Relaxed structures: Mg2ZnBN3

Biaxial strain was applied to Mg2ZnBN3 in the (0001) plane. Positive strain is tensile. Indices refer to the conventional cell of the ordered crystal (P63/mmc). The atoms and the rest of the lattice relaxed, so that the only stress is the imposed one.

Mg2ZnBN3 (P63/mmc), relaxed in HSE06 (VASP):
{"group": "P6_3/mmc", "cell": {"a": 3.453, "c": 16.457}, "sites": [["B", "2a", 0, 0, 0], ["Mg", "4f", "1/3", "2/3", 0.1229], ["N", "2c", "1/3", "2/3", 0.25], ["N", "4e", 0, 0, 0.0811], ["Zn", "2b", 0, 0, 0.25]]}

Mg2ZnBN3 (P63/mmc), -0.75% biaxial strain in the (0001) plane, relaxed in HSE06 (VASP):
{"group": "P6_3/mmc", "cell": {"a": 3.428, "c": 16.508}, "sites": [["B", "2a", 0, 0, 0], ["Mg", "4f", "1/3", "2/3", 0.123], ["N", "2c", "1/3", "2/3", 0.25], ["N", "4e", 0, 0, 0.0808], ["Zn", "2b", 0, 0, 0.25]]}

Mg2ZnBN3 (P63/mmc), -0.75% biaxial strain in the (0001) plane, relaxed in PBEsol (VASP):
{"group": "P6_3/mmc", "cell": {"a": 3.41, "c": 16.587}, "sites": [["B", "2a", 0, 0, 0], ["Mg", "4f", "1/3", "2/3", 0.1231], ["N", "2c", "1/3", "2/3", 0.25], ["N", "4e", 0, 0, 0.0809], ["Zn", "2b", 0, 0, 0.25]]}

Mg2ZnBN3 (P63/mmc), -0.75% biaxial strain in the (0001) plane, relaxed in r2SCAN (VASP):
{"group": "P6_3/mmc", "cell": {"a": 3.417, "c": 16.526}, "sites": [["B", "2a", 0, 0, 0], ["Mg", "4f", "1/3", "2/3", 0.123], ["N", "2c", "1/3", "2/3", 0.25], ["N", "4e", 0, 0, 0.0809], ["Zn", "2b", 0, 0, 0.25]]}

Mg2ZnBN3 (P63/mmc), -1.5% biaxial strain in the (0001) plane, relaxed in HSE06 (VASP):
{"group": "P6_3/mmc", "cell": {"a": 3.402, "c": 16.563}, "sites": [["B", "2a", 0, 0, 0], ["Mg", "4f", "1/3", "2/3", 0.123], ["N", "2c", "1/3", "2/3", 0.25], ["N", "4e", 0, 0, 0.0805], ["Zn", "2b", 0, 0, 0.25]]}

Mg2ZnBN3 (P63/mmc), -1.5% biaxial strain in the (0001) plane, relaxed in PBEsol (VASP):
{"group": "P6_3/mmc", "cell": {"a": 3.385, "c": 16.647}, "sites": [["B", "2a", 0, 0, 0], ["Mg", "4f", "1/3", "2/3", 0.1232], ["N", "2c", "1/3", "2/3", 0.25], ["N", "4e", 0, 0, 0.0806], ["Zn", "2b", 0, 0, 0.25]]}

Mg2ZnBN3 (P63/mmc), -1.5% biaxial strain in the (0001) plane, relaxed in r2SCAN (VASP):
{"group": "P6_3/mmc", "cell": {"a": 3.391, "c": 16.582}, "sites": [["B", "2a", 0, 0, 0], ["Mg", "4f", "1/3", "2/3", 0.1231], ["N", "2c", "1/3", "2/3", 0.25], ["N", "4e", 0, 0, 0.0805], ["Zn", "2b", 0, 0, 0.25]]}

Mg2ZnBN3 (P63/mmc), -2.25% biaxial strain in the (0001) plane, relaxed in HSE06 (VASP):
{"group": "P6_3/mmc", "cell": {"a": 3.376, "c": 16.62}, "sites": [["B", "2a", 0, 0, 0], ["Mg", "4f", "1/3", "2/3", 0.1231], ["N", "2c", "1/3", "2/3", 0.25], ["N", "4e", 0, 0, 0.0802], ["Zn", "2b", 0, 0, 0.25]]}

Mg2ZnBN3 (P63/mmc), -2.25% biaxial strain in the (0001) plane, relaxed in PBEsol (VASP):
{"group": "P6_3/mmc", "cell": {"a": 3.359, "c": 16.707}, "sites": [["B", "2a", 0, 0, 0], ["Mg", "4f", "1/3", "2/3", 0.1233], ["N", "2c", "1/3", "2/3", 0.25], ["N", "4e", 0, 0, 0.0803], ["Zn", "2b", 0, 0, 0.25]]}

Mg2ZnBN3 (P63/mmc), -2.25% biaxial strain in the (0001) plane, relaxed in r2SCAN (VASP):
{"group": "P6_3/mmc", "cell": {"a": 3.366, "c": 16.639}, "sites": [["B", "2a", 0, 0, 0], ["Mg", "4f", "1/3", "2/3", 0.1231], ["N", "2c", "1/3", "2/3", 0.25], ["N", "4e", 0, 0, 0.0802], ["Zn", "2b", 0, 0, 0.25]]}

Mg2ZnBN3 (P63/mmc), -2.25% biaxial strain in the (0001) plane, other dimensions held, relaxed in HSE06 (VASP):
{"group": "P6_3/mmc", "cell": {"a": 3.376, "c": 16.457}, "sites": [["B", "2a", 0, 0, 0], ["Mg", "4f", "1/3", "2/3", 0.1232], ["N", "2c", "1/3", "2/3", 0.25], ["N", "4e", 0, 0, 0.0808], ["Zn", "2b", 0, 0, 0.25]]}

Mg2ZnBN3 (P63/mmc), -2.25% biaxial strain in the (0001) plane, other dimensions held, relaxed in PBEsol (VASP):
{"group": "P6_3/mmc", "cell": {"a": 3.359, "c": 16.529}, "sites": [["B", "2a", 0, 0, 0], ["Mg", "4f", "1/3", "2/3", 0.1234], ["N", "2c", "1/3", "2/3", 0.25], ["N", "4e", 0, 0, 0.081], ["Zn", "2b", 0, 0, 0.25]]}

Mg2ZnBN3 (P63/mmc), -2.25% biaxial strain in the (0001) plane, other dimensions held, relaxed in r2SCAN (VASP):
{"group": "P6_3/mmc", "cell": {"a": 3.366, "c": 16.471}, "sites": [["B", "2a", 0, 0, 0], ["Mg", "4f", "1/3", "2/3", 0.1233], ["N", "2c", "1/3", "2/3", 0.25], ["N", "4e", 0, 0, 0.0809], ["Zn", "2b", 0, 0, 0.25]]}
